Trigonal CaMg2Sb2O8 from first principles

This crystal was derived from SrMg2P2O8 (P-3; itself a constructed crystal) by replacing Sr by Ca, then replacing P by Sb.

Our DFT code relaxed the cell in r2SCAN, with our DFT code's soft PAW datasets, plane waves to 500 eV, Gaussian smearing of 0.02 eV. A copy was also relaxed with the hybrid HSE06 (our DFT code) and PBEsol (our DFT code).

Computing times, on virtual CPUs of a shared AMD EPYC server
Method | k-points | One run
r2SCAN (our DFT code) | 6×6×4 | 51 s on 1 CPU
PBEsol (our DFT code) | 6×6×4 | 37 s on 1 CPU
r2SCAN+rVV10 (our DFT code) | 6×6×4 | 38 s on 1 CPU
DD-RSH-CAM (VASP) | 3×3×2 | not given
HSE06 (our DFT code) | 3×3×2 | 41 s on 1 CPU
One run is the wall time to compute the 13-atom cell from scratch, at fixed geometry with those k-points, plus any analysis of its bands, orbitals and charges, which differs between methods. One run of DD-RSH-CAM (VASP) leaves out the run for its permittivity. Semilocal runs correct the energies, forces and stresses of HSE06 (our DFT code) for a coarse k-mesh, and a single run's time leaves them out.

Spin-orbit coupling is left out of the properties listed below, though the crystal holds Sb. The HSE06 k-mesh is coarse, which can put its gap about 0.05 eV off.

The crystal is trigonal (P-3). Its primitive cell in POSCAR format:
CaMg2Sb2O8
1.0
-2.7963 4.8434 0
-2.7963 -4.8434 0
0 0 7.7271
O Mg Sb Ca
8 2 2 1
Direct
0.3333 0.6667 0.4986
0.6667 0.3333 0.5014
0.0125 0.3597 0.8255
0.9875 0.6403 0.1745
0.6403 0.6528 0.8255
0.3597 0.3472 0.1745
0.3472 0.9875 0.8255
0.6528 0.0125 0.1745
0.3333 0.6667 0.2547
0.6667 0.3333 0.7453
0.3333 0.6667 0.7354
0.6667 0.3333 0.2646
0 0 0

Method | Band gap (eV) | Formation energy (eV/atom) | Volume per atom (Å³) | Mean static permittivity
r2SCAN | 2.94 | −2.129 | 16.10 | 9.6
HSE06 | 4.15 | −1.998 | 16.19 | n/a
PBEsol | 2.24 | −1.972 | 16.11 | n/a

In r2SCAN the gap is indirect; the valence edge is mainly O p; the conduction edge is mainly Sb s, O p and O s. The hybrid DD-RSH-CAM in the program VASP disagrees on the band gap, giving 6.51 eV.

At 0 K, r2SCAN finds no imaginary vibration at the zone centre, though PBEsol in the program VASP finds a vibration that is very soft or unstable.